Relaxed surfaces of Y5Ge6 (Cmmm)

Miller indices refer to the conventional cell with roughly a = 4.0 Å, b = 29.2 Å, c = 4.3 Å. A slab's termination, or an adsorbate's site, needn't be the most stable one. Unless it was free, the lattice is the bulk crystal's, which may come from another functional.

A (010) slab (12 Ge and 10 Y atoms), relaxed in RPBE with the first 8 atoms held:
22
Lattice="5.8907 0 0 0.3696 5.8791 0 0 0 27.5463" pbc="T T F"
Y 4.51 1.47 11.034
Y 1.75 4.409 11.034
Ge 1.565 1.47 12.277
Ge 4.695 4.409 12.277
Ge 2.945 0 14.003
Ge 0.185 2.94 14.003
Y 0 0 14.418
Y 3.13 2.94 14.418
Ge 0.185 2.94 7.014
Y 0 0 7.697
Y 3.13 2.94 7.697
Ge 2.945 0 8.607
Ge 1.207 1.851 9.586
Ge 5.053 4.028 9.586
Y 2.945 0 16.947
Y 0.185 2.94 16.945
Ge 0 0 17.472
Ge 3.13 2.94 17.472
Ge 4.509 1.468 19.44
Ge 1.751 4.411 19.44
Y 1.564 1.471 19.814
Y 4.696 4.408 19.814

A (010) slab with C added as an adsorbate (1 C, 12 Ge and 10 Y atoms), relaxed in RPBE with the first 14 atoms held:
23
Lattice="5.8907 0 0 0.3696 5.8791 0 0 0 27.5463" pbc="T T F"
Y 1.564 1.471 6.482
Y 4.696 4.408 6.482
Ge 4.509 1.468 6.856
Ge 1.751 4.411 6.856
Ge 0 0 8.824
Ge 3.13 2.94 8.824
Y 2.945 0 9.35
Y 0.185 2.94 9.351
Y 0 0 11.878
Y 3.13 2.94 11.878
Ge 2.945 0 12.293
Ge 0.185 2.94 12.293
Ge 1.565 1.47 14.019
Ge 4.695 4.409 14.019
Y 4.42 1.385 15.133
Y 1.848 4.502 15.175
Ge 1.235 1.861 16.569
Ge 5.065 4.055 16.569
Ge 3.312 5.876 17.551
Y 5.811 0.169 18.573
Y 3.294 2.849 18.573
Ge 0.397 3.138 19.54
C 4.982 1.913 19.851

A (010) slab with C added as an adsorbate (1 C, 12 Ge and 10 Y atoms), relaxed in RPBE with the first 14 atoms held:
23
Lattice="5.8907 0 0 0.3696 5.8791 0 0 0 27.5463" pbc="T T F"
Ge 0.185 2.94 5.764
Y 0 0 6.447
Y 3.13 2.94 6.447
Ge 2.945 0 7.357
Ge 1.207 1.851 8.336
Ge 5.053 4.028 8.336
Y 4.51 1.47 9.784
Y 1.75 4.409 9.784
Ge 1.565 1.47 11.027
Ge 4.695 4.409 11.027
Ge 2.945 0 12.753
Ge 0.185 2.94 12.753
Y 0 0 13.168
Y 3.13 2.94 13.168
Y 2.945 0 15.757
Y 0.185 2.94 15.764
Ge 3.13 2.94 16.148
Ge 0 0 16.208
Ge 4.649 1.321 18.407
Ge 1.611 4.558 18.407
Y 1.663 1.559 18.73
Y 4.598 4.32 18.73
C 0 0 19.365

A (010) slab (12 Ge and 10 Y atoms), relaxed in RPBE with the first 14 atoms held:
22
Lattice="5.8907 0 0 0.3696 5.8791 0 0 0 27.5463" pbc="T T F"
Y 1.564 1.471 6.482
Y 4.696 4.408 6.482
Ge 4.509 1.468 6.856
Ge 1.751 4.411 6.856
Ge 0 0 8.824
Ge 3.13 2.94 8.824
Y 2.945 0 9.35
Y 0.185 2.94 9.351
Y 0 0 11.878
Y 3.13 2.94 11.878
Ge 2.945 0 12.293
Ge 0.185 2.94 12.293
Ge 1.565 1.47 14.019
Ge 4.695 4.409 14.019
Y 4.427 1.392 15.154
Y 1.835 4.49 15.151
Ge 1.188 1.876 16.632
Ge 5.077 4.008 16.632
Ge 2.945 0 17.639
Y 0.002 0.001 18.53
Y 3.132 2.941 18.53
Ge 0.187 2.942 19.237

A (010) slab with H added as an adsorbate (12 Ge, 1 H and 10 Y atoms), relaxed in RPBE with the first 14 atoms held:
23
Lattice="5.8907 0 0 0.3696 5.8791 0 0 0 27.5463" pbc="T T F"
Ge 0.185 2.94 5.764
Y 0 0 6.447
Y 3.13 2.94 6.447
Ge 2.945 0 7.357
Ge 1.207 1.851 8.336
Ge 5.053 4.028 8.336
Y 4.51 1.47 9.784
Y 1.75 4.409 9.784
Ge 1.565 1.47 11.027
Ge 4.695 4.409 11.027
Ge 2.945 0 12.753
Ge 0.185 2.94 12.753
Y 0 0 13.168
Y 3.13 2.94 13.168
Y 2.947 0.002 15.699
Y 6.073 2.939 15.698
Ge 3.128 2.942 16.199
Ge 0.371 5.878 16.201
Ge 4.301 1.694 18.148
Ge 1.95 4.195 18.149
Y 1.356 1.277 18.671
Y 4.897 4.609 18.67
H 5.872 0.02 19.879

A (010) slab with H added as an adsorbate (12 Ge, 1 H and 10 Y atoms), relaxed in RPBE with the first 14 atoms held:
23
Lattice="5.8907 0 0 0.3696 5.8791 0 0 0 27.5463" pbc="T T F"
Y 1.564 1.471 6.482
Y 4.696 4.408 6.482
Ge 4.509 1.468 6.856
Ge 1.751 4.411 6.856
Ge 0 0 8.824
Ge 3.13 2.94 8.824
Y 2.945 0 9.35
Y 0.185 2.94 9.351
Y 0 0 11.878
Y 3.13 2.94 11.878
Ge 2.945 0 12.293
Ge 0.185 2.94 12.293
Ge 1.565 1.47 14.019
Ge 4.695 4.409 14.019
Y 4.602 1.525 15.145
Y 1.689 4.321 15.145
Ge 4.445 4.675 16.542
Ge 2.064 0.939 16.727
Ge 0.222 2.9 17.645
Y 5.88 0 18.538
Y 3.131 2.95 18.538
Ge 2.918 0.029 19.325
H 1.899 1.114 20.095

A (010) slab with N added as an adsorbate (12 Ge, 1 N and 10 Y atoms), relaxed in RPBE with the first 14 atoms held:
23
Lattice="5.8907 0 0 0.3696 5.8791 0 0 0 27.5463" pbc="T T F"
Y 1.564 1.471 6.482
Y 4.696 4.408 6.482
Ge 4.509 1.468 6.856
Ge 1.751 4.411 6.856
Ge 0 0 8.824
Ge 3.13 2.94 8.824
Y 2.945 0 9.35
Y 0.185 2.94 9.351
Y 0 0 11.878
Y 3.13 2.94 11.878
Ge 2.945 0 12.293
Ge 0.185 2.94 12.293
Ge 1.565 1.47 14.019
Ge 4.695 4.409 14.019
Y 4.425 1.39 15.159
Y 1.859 4.512 15.196
Ge 1.252 1.893 16.613
Ge 5.098 4.07 16.613
Ge 3.308 5.873 17.56
Y 5.814 0.207 18.623
Y 3.332 2.85 18.623
Ge 0.406 3.148 19.369
N 4.979 1.91 19.73

A (010) slab with N added as an adsorbate (12 Ge, 1 N and 10 Y atoms), relaxed in RPBE with the first 14 atoms held:
23
Lattice="5.8907 0 0 0.3696 5.8791 0 0 0 27.5463" pbc="T T F"
Y 1.564 1.471 6.482
Y 4.696 4.408 6.482
Ge 4.509 1.468 6.856
Ge 1.751 4.411 6.856
Ge 0 0 8.824
Ge 3.13 2.94 8.824
Y 2.945 0 9.35
Y 0.185 2.94 9.351
Y 0 0 11.878
Y 3.13 2.94 11.878
Ge 2.945 0 12.293
Ge 0.185 2.94 12.293
Ge 1.565 1.47 14.019
Ge 4.695 4.409 14.019
Y 4.419 1.371 15.177
Y 1.854 4.494 15.177
Ge 1.286 1.767 16.455
Ge 5.025 4.058 16.663
Ge 2.942 0.003 17.588
Y 5.843 0.424 18.708
Y 2.71 3.014 18.708
Ge 5.627 3.417 19.6
N 1.019 2.051 19.666

A (010) slab with O added as an adsorbate (24 Ge, 1 O and 20 Y atoms), relaxed in r2SCAN with the first 30 atoms held:
45
Lattice="-8.5249 0 0 -4.2624 -7.9416 0 0 0 29.806" pbc="T T F"
Y -8.525 -7.939 6.917
Y -4.262 -7.939 6.917
Ge -10.656 -6.02 7.514
Ge -6.394 -6.02 7.514
Ge -6.394 -1.917 7.515
Ge -2.131 -1.917 7.515
Ge -6.394 -3.969 9.137
Ge -2.131 -3.969 9.137
Ge -10.656 -7.939 9.222
Ge -6.394 -7.939 9.222
Y -8.525 -5.872 9.742
Y -4.262 -5.872 9.742
Y -8.525 -2.066 9.742
Y -4.262 -2.066 9.742
Y -6.394 -3.963 12.16
Y -2.131 -3.963 12.16
Y -6.394 -0.007 12.192
Y -2.131 -0.007 12.192
Ge -8.525 -5.954 12.739
Ge -4.262 -5.954 12.739
Ge -8.525 -1.986 12.731
Ge -4.262 -1.986 12.731
Ge -8.525 -3.97 14.575
Ge -4.262 -3.97 14.575
Ge -8.525 -0.002 14.567
Ge -4.262 -0.002 14.567
Y -10.656 -5.949 15.114
Y -6.394 -5.949 15.114
Y -6.394 -1.994 15.146
Y -2.131 -1.994 15.146
Y -8.497 -3.899 17.615
Y -4.252 -3.899 17.614
Y -8.515 -0.014 17.617
Y -4.234 -0.013 17.619
Ge -10.636 -5.926 18.054
Ge -6.374 -5.926 18.065
Ge -6.374 -2.018 18.119
Ge -2.112 -1.895 18.12
Ge -2.113 -3.847 19.647
Ge -6.376 -0.065 19.646
Ge -6.375 -7.772 19.81
Ge -6.375 -4.082 19.811
Y -8.849 -5.927 20.703
Y -3.903 -5.927 20.702
O -10.639 -5.931 21.736

A (010) slab with O added as an adsorbate (24 Ge, 1 O and 20 Y atoms), relaxed in r2SCAN with the first 30 atoms held:
45
Lattice="-8.5249 0 0 -4.2624 -7.9416 0 0 0 29.806" pbc="T T F"
Y -8.525 -7.939 6.917
Y -4.262 -7.939 6.917
Ge -10.656 -6.02 7.514
Ge -6.394 -6.02 7.514
Ge -6.394 -1.917 7.515
Ge -2.131 -1.917 7.515
Ge -6.394 -3.969 9.137
Ge -2.131 -3.969 9.137
Ge -10.656 -7.939 9.222
Ge -6.394 -7.939 9.222
Y -8.525 -5.872 9.742
Y -4.262 -5.872 9.742
Y -8.525 -2.066 9.742
Y -4.262 -2.066 9.742
Y -6.394 -3.963 12.16
Y -2.131 -3.963 12.16
Y -6.394 -0.007 12.192
Y -2.131 -0.007 12.192
Ge -8.525 -5.954 12.739
Ge -4.262 -5.954 12.739
Ge -8.525 -1.986 12.731
Ge -4.262 -1.986 12.731
Ge -8.525 -3.97 14.575
Ge -4.262 -3.97 14.575
Ge -8.525 -0.002 14.567
Ge -4.262 -0.002 14.567
Y -10.656 -5.949 15.114
Y -6.394 -5.949 15.114
Y -6.394 -1.994 15.146
Y -2.131 -1.994 15.146
O -2.9 -1.979 17.247
Y -8.398 -3.948 17.543
Y -8.398 -0.025 17.543
Y -4.142 -3.812 17.601
Y -4.145 -0.158 17.605
Ge -6.268 -5.974 18.085
Ge -10.532 -5.939 18.083
Ge -6.327 -1.986 18.191
Ge -1.629 -1.985 18.773
Ge -10.602 -7.873 19.808
Ge -6.339 -4.038 19.806
Ge -6.389 -7.828 19.946
Ge -10.652 -4.083 19.947
Y -4.207 -5.968 20.419
Y -8.473 -5.944 20.42

A (010) slab (24 Ge and 20 Y atoms), relaxed in r2SCAN with the first 30 atoms held:
44
Lattice="-8.5249 0 0 -4.2624 -7.9416 0 0 0 29.806" pbc="T T F"
Y -8.525 -7.939 6.917
Y -4.262 -7.939 6.917
Ge -10.656 -6.02 7.514
Ge -6.394 -6.02 7.514
Ge -6.394 -1.917 7.515
Ge -2.131 -1.917 7.515
Ge -6.394 -3.969 9.137
Ge -2.131 -3.969 9.137
Ge -10.656 -7.939 9.222
Ge -6.394 -7.939 9.222
Y -8.525 -5.872 9.742
Y -4.262 -5.872 9.742
Y -8.525 -2.066 9.742
Y -4.262 -2.066 9.742
Y -6.394 -3.963 12.16
Y -2.131 -3.963 12.16
Y -6.394 -0.007 12.192
Y -2.131 -0.007 12.192
Ge -8.525 -5.954 12.739
Ge -4.262 -5.954 12.739
Ge -8.525 -1.986 12.731
Ge -4.262 -1.986 12.731
Ge -8.525 -3.97 14.575
Ge -4.262 -3.97 14.575
Ge -8.525 -0.002 14.567
Ge -4.262 -0.002 14.567
Y -10.656 -5.949 15.114
Y -6.394 -5.949 15.114
Y -6.394 -1.994 15.146
Y -2.131 -1.994 15.146
Y -8.534 -3.893 17.57
Y -4.269 -3.894 17.569
Y -8.531 -0.087 17.573
Y -4.271 -0.088 17.574
Ge -10.664 -5.962 18.076
Ge -6.403 -5.962 18.078
Ge -6.402 -1.994 18.18
Ge -2.139 -1.986 18.181
Ge -10.663 -7.877 19.788
Ge -6.4 -7.876 19.793
Ge -10.663 -4.044 19.785
Ge -6.4 -4.044 19.789
Y -8.536 -5.958 20.39
Y -4.265 -5.959 20.389

A (010) slab with OH added as an adsorbate (12 Ge, 1 H, 1 O and 10 Y atoms), relaxed in RPBE with the first 14 atoms held:
24
Lattice="5.8907 0 0 0.3696 5.8791 0 0 0 27.5463" pbc="T T F"
Ge 0.185 2.94 5.764
Y 0 0 6.447
Y 3.13 2.94 6.447
Ge 2.945 0 7.357
Ge 1.207 1.851 8.336
Ge 5.053 4.028 8.336
Y 4.51 1.47 9.784
Y 1.75 4.409 9.784
Ge 1.565 1.47 11.027
Ge 4.695 4.409 11.027
Ge 2.945 0 12.753
Ge 0.185 2.94 12.753
Y 0 0 13.168
Y 3.13 2.94 13.168
Y 2.947 0 15.686
Y 0.19 2.936 15.686
Ge 3.135 2.937 16.24
Ge 0.374 5.876 16.24
Ge 4.517 1.467 18.088
Ge 1.754 4.404 18.089
Y 4.698 4.408 18.58
Y 1.573 1.464 18.873
O 1.572 1.465 20.911
H 1.569 1.465 21.873

A (010) slab (12 Ge and 10 Y atoms), relaxed in r2SCAN with the first 12 atoms held:
22
Lattice="5.8254 0 0 0.4121 5.8108 0 0 0 27.3459" pbc="T T F"
Y 1.56 1.452 6.469
Y 4.678 4.358 6.469
Ge 4.472 1.453 6.869
Ge 1.766 4.358 6.869
Ge 0 0 8.792
Ge 3.119 2.905 8.792
Y 2.913 0 9.315
Y 0.206 2.905 9.321
Y 0 0 11.806
Y 3.119 2.905 11.806
Ge 2.913 0 12.236
Ge 0.206 2.905 12.236
Ge 1.571 1.44 13.922
Ge 4.666 4.371 13.922
Y 4.397 1.383 15.053
Y 1.84 4.428 15.053
Ge 1.194 1.845 16.509
Ge 5.044 3.966 16.509
Ge 2.913 0 17.474
Y 0 0 18.389
Y 3.119 2.905 18.389
Ge 0.206 2.905 19.056

A (010) slab (12 Ge and 10 Y atoms), relaxed in r2SCAN with the first 10 atoms held:
22
Lattice="5.8254 0 0 0.4121 5.8108 0 0 0 27.3459" pbc="T T F"
Ge 0.206 2.905 5.794
Y 0 0 6.463
Y 3.119 2.905 6.463
Ge 2.913 0 7.383
Ge 1.193 1.846 8.345
Ge 5.045 3.965 8.345
Y 4.392 1.378 9.796
Y 1.845 4.433 9.796
Ge 1.559 1.453 10.935
Ge 4.678 4.358 10.935
Ge 0.206 2.905 12.54
Ge 2.913 0 12.626
Y 0 0 13.089
Y 3.119 2.905 13.089
Y 2.913 0 15.545
Y 0.206 2.905 15.522
Ge 0 0 16.076
Ge 3.119 2.905 16.076
Ge 4.473 1.454 17.995
Ge 1.764 4.357 17.995
Y 1.56 1.452 18.39
Y 4.678 4.359 18.39

A (010) slab with O added as an adsorbate (24 Ge, 1 O and 20 Y atoms), relaxed in r2SCAN with the first 20 atoms held:
45
Lattice="-5.4133 5.8108 0 -6.2376 -5.8108 0 0 0 27.3459" pbc="T T F"
Ge -6.032 -2.905 5.794
Ge -5.619 2.905 5.794
Y -3.119 -2.905 6.463
Y -5.825 0 6.463
Y 0 0 6.463
Y -2.707 2.905 6.463
Ge -8.738 0 7.383
Ge -2.913 0 7.383
Ge -5.045 -3.965 8.345
Ge -7.018 -1.846 8.345
Ge -4.633 1.846 8.345
Ge -6.606 3.965 8.345
Y -10.218 -1.378 9.796
Y -4.392 -1.378 9.796
Y -7.259 1.378 9.796
Y -1.433 1.378 9.796
Ge -4.678 -4.358 10.935
Ge -7.385 -1.453 10.935
Ge -1.559 -1.453 10.935
Ge -4.266 1.453 10.935
Ge -6.029 -2.912 12.546
Ge -5.622 2.912 12.546
Ge -8.745 0.005 12.626
Ge -2.906 -0.005 12.626
Y -5.825 0 13.036
Y -3.119 -2.905 13.102
Y 0 0 13.124
Y -2.707 2.905 13.087
Y -6.033 -2.943 15.52
Y -8.778 0.003 15.548
Y -2.873 -0.003 15.548
Y -5.618 2.943 15.52
Ge -3.119 -2.905 16.021
Ge -5.825 0 15.96
Ge -2.707 2.905 16.056
Ge 0 0 16.254
Ge -4.634 -1.283 17.793
Ge -7.017 1.283 17.793
Ge -7.532 -4.42 18.063
Ge -4.119 4.42 18.063
Y -7.432 -1.496 18.383
Y -4.219 1.496 18.383
Y -4.433 -4.13 18.642
Y -1.804 -1.681 18.642
O -3.119 -2.905 19.677

A (010) slab with O added as an adsorbate (24 Ge, 1 O and 20 Y atoms), relaxed in r2SCAN with the first 24 atoms held:
45
Lattice="-5.4133 5.8108 0 -6.2376 -5.8108 0 0 0 27.3459" pbc="T T F"
Y -4.678 -4.358 6.469
Y -7.385 -1.452 6.469
Y -1.56 -1.452 6.469
Y -4.266 1.452 6.469
Ge -4.472 -1.453 6.869
Ge -7.179 1.453 6.869
Ge -1.354 1.453 6.869
Ge -4.06 4.358 6.869
Ge -3.119 -2.905 8.792
Ge -5.825 0 8.792
Ge 0 0 8.792
Ge -2.707 2.905 8.792
Y -6.032 -2.905 9.321
Y -8.738 0 9.315
Y -2.913 0 9.315
Y -5.619 2.905 9.321
Y -3.119 -2.905 11.806
Y -5.825 0 11.806
Y 0 0 11.806
Y -2.707 2.905 11.806
Ge -6.032 -2.905 12.236
Ge -8.738 0 12.236
Ge -2.913 0 12.236
Ge -5.619 2.905 12.236
Ge -7.366 -1.444 13.831
Ge -1.602 -1.427 13.931
Ge -4.227 1.425 13.956
Ge -4.707 -4.349 14.077
Y -10.278 -1.45 15.004
Y -7.231 1.416 15.034
Y -4.413 -1.376 15.079
Y -1.439 1.372 15.09
Ge -7.451 -1.561 16.27
Ge -6.711 4.05 16.529
Ge -4.648 1.753 16.591
Ge -5.715 -3.273 17.009
Ge -8.83 0.197 17.35
Ge -2.92 0.029 17.661
Y -3.267 -2.867 18.441
Y -5.878 -0.277 18.374
Y -8.92 -2.81 18.49
Y -11.555 -0.067 18.549
Ge -5.786 2.66 18.979
O -4.462 3.904 19.442
Ge -6.054 -2.995 19.53

A (010) slab (24 Ge and 20 Y atoms), relaxed in r2SCAN with the first 20 atoms held:
44
Lattice="-5.4133 5.8108 0 -6.2376 -5.8108 0 0 0 27.3459" pbc="T T F"
Ge -6.032 -2.905 5.794
Ge -5.619 2.905 5.794
Y -3.119 -2.905 6.463
Y -5.825 0 6.463
Y 0 0 6.463
Y -2.707 2.905 6.463
Ge -8.738 0 7.383
Ge -2.913 0 7.383
Ge -5.045 -3.965 8.345
Ge -7.018 -1.846 8.345
Ge -4.633 1.846 8.345
Ge -6.606 3.965 8.345
Y -10.218 -1.378 9.796
Y -4.392 -1.378 9.796
Y -7.259 1.378 9.796
Y -1.433 1.378 9.796
Ge -4.678 -4.358 10.935
Ge -7.385 -1.453 10.935
Ge -1.559 -1.453 10.935
Ge -4.266 1.453 10.935
Ge -6.032 -2.906 12.537
Ge -5.619 2.906 12.537
Ge -8.739 0 12.625
Ge -2.912 0 12.625
Y -3.119 -2.905 13.091
Y -5.825 0 13.088
Y 0 0 13.09
Y -2.707 2.905 13.091
Y -6.03 -2.904 15.517
Y -8.737 0.001 15.543
Y -2.914 -0.001 15.543
Y -5.621 2.904 15.517
Ge -3.119 -2.905 16.075
Ge -5.825 0 16.073
Ge 0 0 16.078
Ge -2.707 2.905 16.07
Ge -4.473 -1.452 18
Ge -7.178 1.452 18
Ge -1.353 1.453 17.994
Ge -4.06 4.358 17.994
Y -4.679 -4.357 18.399
Y -7.384 -1.454 18.396
Y -4.267 1.454 18.396
Y -6.972 4.357 18.399

A (010) slab (12 Ge and 10 Y atoms), relaxed in r2SCAN:
22
Lattice="4.2624 0 0 0 7.9416 0 0 0 29.806" pbc="T T F"
Y 0 0.002 8.167
Ge 2.131 1.921 8.764
Ge 2.131 6.024 8.765
Ge 2.131 3.973 10.387
Ge 2.131 0.002 10.472
Y 0 2.069 10.992
Y 0 5.876 10.992
Y 2.131 3.979 13.41
Y 2.131 7.934 13.442
Ge 0 1.987 13.989
Ge 0 5.955 13.981
Ge 0 3.972 15.825
Ge 0 7.94 15.817
Y 2.131 1.993 16.364
Y 2.131 5.948 16.396
Y 0 4.051 18.814
Y 0 7.858 18.814
Ge 2.131 1.983 19.334
Ge 2.131 5.954 19.419
Ge 2.131 0.064 21.042
Ge 2.131 3.903 21.041
Y 0 1.983 21.639

A (171) slab (30 Ge and 25 Y atoms), relaxed in r2SCAN with the first 23 atoms held:
55
Lattice="5.8254 0 0 -2.1776 17.7153 0 0 0 28.6357" pbc="T T F"
Y 1.882 8.339 11.939
Ge 0.117 16.035 12.012
Y 0.735 1.104 12.189
Ge 0.323 11.539 12.408
Ge -1.03 9.334 12.636
Y 3.236 11.891 12.655
Y 3.648 3.119 13.602
Ge 2.088 5.676 13.621
Ge 0.735 3.471 13.848
Y 0.323 13.906 14.067
Ge -1.236 16.69 14.245
Y 5.001 6.671 14.318
Ge 3.236 14.367 14.391
Y 1.676 17.152 14.569
Ge 3.442 9.871 14.787
Ge 2.088 7.666 15.015
Y 0.529 10.224 15.034
Y 0.941 1.451 15.981
Ge 5.207 4.009 16
Ge 3.854 1.803 16.228
Y 3.442 12.238 16.446
Ge 1.882 15.022 16.624
Y 2.294 5.003 16.697
Ge -1.462 12.611 7.82
Ge -0.296 14.88 7.781
Y 2.664 15.062 7.928
Y -0.17 17.253 9.324
Ge 0.595 2.274 9.441
Ge 4.924 0.14 9.529
Y -1.242 10.281 9.813
Y 3.475 2.755 9.911
Ge 3.024 13.028 9.975
Ge 1.602 10.849 10.222
Y 0.122 13.556 10.317
Ge 4.882 7.459 10.879
Y 0.456 4.791 11.235
Ge 3.359 5.397 11.304
Y 3.008 15.568 11.684
Ge 3.66 0.629 11.886
Ge 0.517 12.713 16.749
Y -1.009 15.489 16.952
Ge 0.818 7.945 17.332
Y 3.721 8.552 17.4
Ge -0.705 5.883 17.757
Y 1.878 17.502 18.318
Ge 2.575 2.493 18.414
Ge 1.153 0.314 18.661
Y 0.702 10.587 18.725
Y 5.419 3.061 18.822
Ge -0.747 13.202 19.106
Ge 3.582 11.068 19.195
Y 2.169 13.804 19.312
Y -0.665 15.995 20.708
Ge 5.639 0.731 20.816
Ge 2.295 16.177 20.855

A (191) slab (30 Ge and 25 Y atoms), relaxed in r2SCAN with the first 22 atoms held:
55
Lattice="5.8254 0 0 0.529 19.5286 0 0 0 26.8032" pbc="T T F"
Y 3.442 13.047 11.786
Ge 5.207 6.738 11.966
Ge 0.735 8.955 12.009
Y 4.06 0.452 12.168
Ge 0.529 13.466 12.163
Y 3.648 9.274 12.297
Ge 1.882 15.789 12.301
Ge 1.147 0.771 12.455
Ge 2.501 2.988 12.498
Y 4.795 16.208 12.679
Y 5.413 3.89 13.311
Y 0.735 11.102 13.944
Ge 2.501 4.793 14.125
Ge 3.854 7.01 14.167
Ge 3.648 11.52 14.321
Y 1.882 18.035 14.326
Y 0.941 7.329 14.455
Ge 5.001 13.844 14.46
Ge 4.795 18.354 14.614
Ge 5.619 1.043 14.656
Y 2.088 14.262 14.837
Y 2.707 1.945 15.469
Ge 4.793 10.571 7.583
Ge 5.962 12.817 7.802
Y 3.098 13.003 7.997
Y 5.015 8.054 9.279
Y 6.081 14.976 9.633
Ge 2.033 8.538 9.763
Ge 3.454 10.736 9.779
Ge 3.186 15.545 9.889
Ge 5.364 5.144 10.019
Y 0.896 2.589 10.146
Ge 4.688 17.682 10.082
Y 0.554 11.22 10.177
Ge 3.794 3.119 10.293
Y 1.734 18.074 10.583
Y 2.334 5.871 11.268
Y 3.895 9.134 16.069
Ge 1.232 4.727 16.419
Ge 0.957 9.543 16.446
Y 5.002 16.112 16.437
Ge 5.501 2.675 16.639
Y 4.129 5.343 16.576
Ge 2.349 11.958 16.772
Ge 2.091 16.602 16.854
Ge 3.525 18.781 16.868
Y 5.267 12.274 17.111
Y 0.536 19.297 17.34
Y 1.095 7.162 18.112
Y 2.438 14.372 18.647
Ge 3.961 7.59 18.658
Ge 5.474 9.654 18.827
Ge 5.389 14.537 18.838
Y 2.548 10.19 19.029
Ge 0.714 16.782 19.038

A (191) slab (60 Ge and 50 Y atoms), relaxed in r2SCAN:
110
Lattice="11.6509 0 0 0.529 19.5286 0 0 0 26.0909" pbc="T T F"
Y 0.019 0.175 8.18
Y 1.152 7.217 8.322
Y 6.977 7.194 8.303
Ge 2.904 0.74 8.462
Ge 8.79 0.69 8.502
Ge 10.222 2.794 8.514
Ge 4.247 2.914 8.505
Ge 4.072 7.726 8.505
Ge 9.892 7.72 8.543
Ge 5.588 9.808 8.597
Ge 11.41 9.816 8.621
Y 2.325 14.425 8.732
Y 8.147 14.384 8.714
Y 7.183 3.116 8.81
Ge 0.888 16.902 8.813
Y 1.401 3.302 8.924
Ge 11.019 14.907 8.991
Ge 5.191 14.986 8.997
Ge 6.844 16.852 8.958
Y 2.638 10.217 9.074
Y 8.461 10.217 9.085
Y 3.695 17.643 10.068
Y 9.565 17.594 10.084
Y 4.279 5.207 10.29
Y 10.092 5.196 10.312
Ge 7.196 5.504 10.583
Y 5.416 12.249 10.583
Y 11.252 12.243 10.58
Ge 1.626 1.048 10.738
Ge 7.481 0.996 10.735
Ge 1.358 5.612 10.673
Ge 2.48 12.45 10.737
Ge 8.294 12.464 10.749
Ge 6.482 18.527 10.679
Ge 0.751 18.444 10.828
Ge 2.731 7.967 10.919
Ge 8.563 7.952 10.908
Y 4.502 1.491 11.037
Y 10.31 1.49 11.187
Ge 3.842 14.712 11.213
Ge 9.679 14.691 11.219
Y 5.619 8.386 11.25
Y 11.44 8.413 11.295
Y 0.9 15.63 11.949
Y 6.725 15.638 11.953
Y 7.371 3.32 12.643
Y 1.534 3.335 12.67
Y 2.669 10.277 12.781
Y 8.502 10.28 12.798
Ge 3.8 16.518 12.936
Ge 9.631 16.507 12.924
Ge 4.471 3.771 12.979
Ge 10.294 3.807 13.006
Ge 5.273 18.639 12.958
Ge 11.07 18.658 13.002
Ge 5.829 5.995 13.085
Ge 11.652 6.032 13.112
Ge 5.582 10.673 13.088
Ge 11.379 10.692 13.132
Ge 1.201 12.813 13.155
Ge 7.021 12.824 13.167
Y 2.332 19.055 13.31
Y 8.15 19.051 13.293
Y 2.938 6.468 13.421
Y 8.752 6.483 13.448
Y 4.101 13.701 14.142
Y 9.927 13.693 14.138
Y 4.683 1.39 14.796
Y 10.504 1.417 14.841
Y 5.813 8.312 14.904
Ge 1.159 14.619 14.878
Ge 6.973 14.64 14.871
Y 11.621 8.312 15.054
Ge 1.741 1.836 15.172
Ge 7.56 1.851 15.183
Ge 4.25 10.887 15.263
Ge 8.358 16.867 15.341
Ge 3.115 4.191 15.418
Ge 2.846 8.754 15.353
Ge 8.642 8.806 15.356
Ge 10.17 10.804 15.412
Ge 2.521 16.882 15.354
Ge 8.927 4.299 15.508
Y 5.4 17.089 15.511
Y 11.236 17.082 15.507
Y 0.193 4.596 15.8
Y 6.031 4.606 15.779
Y 1.306 11.688 16.023
Y 7.087 11.737 16.007
Y 2.363 19.114 17.017
Y 8.191 19.114 17.006
Ge 9.808 12.479 17.133
Ge 11.461 14.346 17.094
Ge 5.633 14.424 17.099
Y 3.071 6.501 17.167
Y 8.94 6.687 17.281
Ge 4.113 12.429 17.278
Y 2.676 14.906 17.358
Y 8.505 14.947 17.377
Ge 6.231 2.083 17.548
Ge 5.242 19.515 17.469
Ge 11.064 19.523 17.494
Ge 0.4 2.077 17.586
Ge 0.226 6.889 17.586
Ge 5.901 7.009 17.577
Ge 1.568 9.063 17.628
Ge 7.333 9.112 17.588
Y 3.32 2.585 17.769
Y 9.146 2.608 17.788
Y 4.453 9.628 17.911

A (100) slab (36 Ge and 30 Y atoms), relaxed in r2SCAN:
66
Lattice="4.2624 0 0 0 29.012 0 0 0 25.227" pbc="T T F"
Ge 2.131 2.4 7.518
Ge 0 7.87 7.549
Ge 2.131 13.211 7.501
Ge 2.131 15.801 7.501
Ge 0 21.142 7.549
Ge 2.131 26.612 7.518
Y 2.131 5.786 7.642
Y 0 11.172 7.633
Y 0 17.84 7.633
Y 2.131 23.226 7.642
Y 0 0 7.845
Y 0 14.506 9.448
Ge 2.131 11.669 9.529
Ge 2.131 17.343 9.529
Y 0 3.317 9.581
Ge 0 6.34 9.589
Y 2.131 8.728 9.567
Y 2.131 20.284 9.567
Ge 0 22.672 9.589
Y 0 25.695 9.581
Ge 2.131 1.242 9.711
Ge 2.131 27.77 9.711
Ge 2.131 2.9 11.642
Y 2.131 5.785 11.627
Ge 0 8.198 11.621
Y 0 11.171 11.563
Ge 2.131 13.294 11.583
Ge 2.131 15.718 11.583
Y 0 17.841 11.563
Ge 0 20.814 11.621
Y 2.131 23.227 11.627
Ge 2.131 26.112 11.642
Y 0 0 11.697
Y 0 14.506 13.53
Ge 2.131 1.212 13.644
Ge 0 6.308 13.607
Y 2.131 8.721 13.6
Ge 2.131 11.606 13.585
Ge 2.131 17.406 13.585
Y 2.131 20.291 13.6
Ge 0 22.704 13.607
Ge 2.131 27.8 13.644
Y 0 3.335 13.664
Y 0 25.677 13.664
Ge 2.131 13.264 15.516
Ge 2.131 15.748 15.516
Ge 0 8.166 15.639
Y 0 11.189 15.646
Y 0 17.823 15.646
Ge 0 20.846 15.639
Ge 2.131 2.837 15.698
Y 2.131 5.778 15.66
Y 2.131 23.234 15.66
Ge 2.131 26.175 15.698
Y 0 0 15.779
Y 0 14.506 17.382
Y 0 3.334 17.594
Y 2.131 8.72 17.585
Y 2.131 20.292 17.585
Y 0 25.679 17.594
Ge 2.131 1.295 17.726
Ge 0 6.636 17.678
Ge 2.131 12.106 17.709
Ge 2.131 16.906 17.709
Ge 0 22.376 17.678
Ge 2.131 27.717 17.726
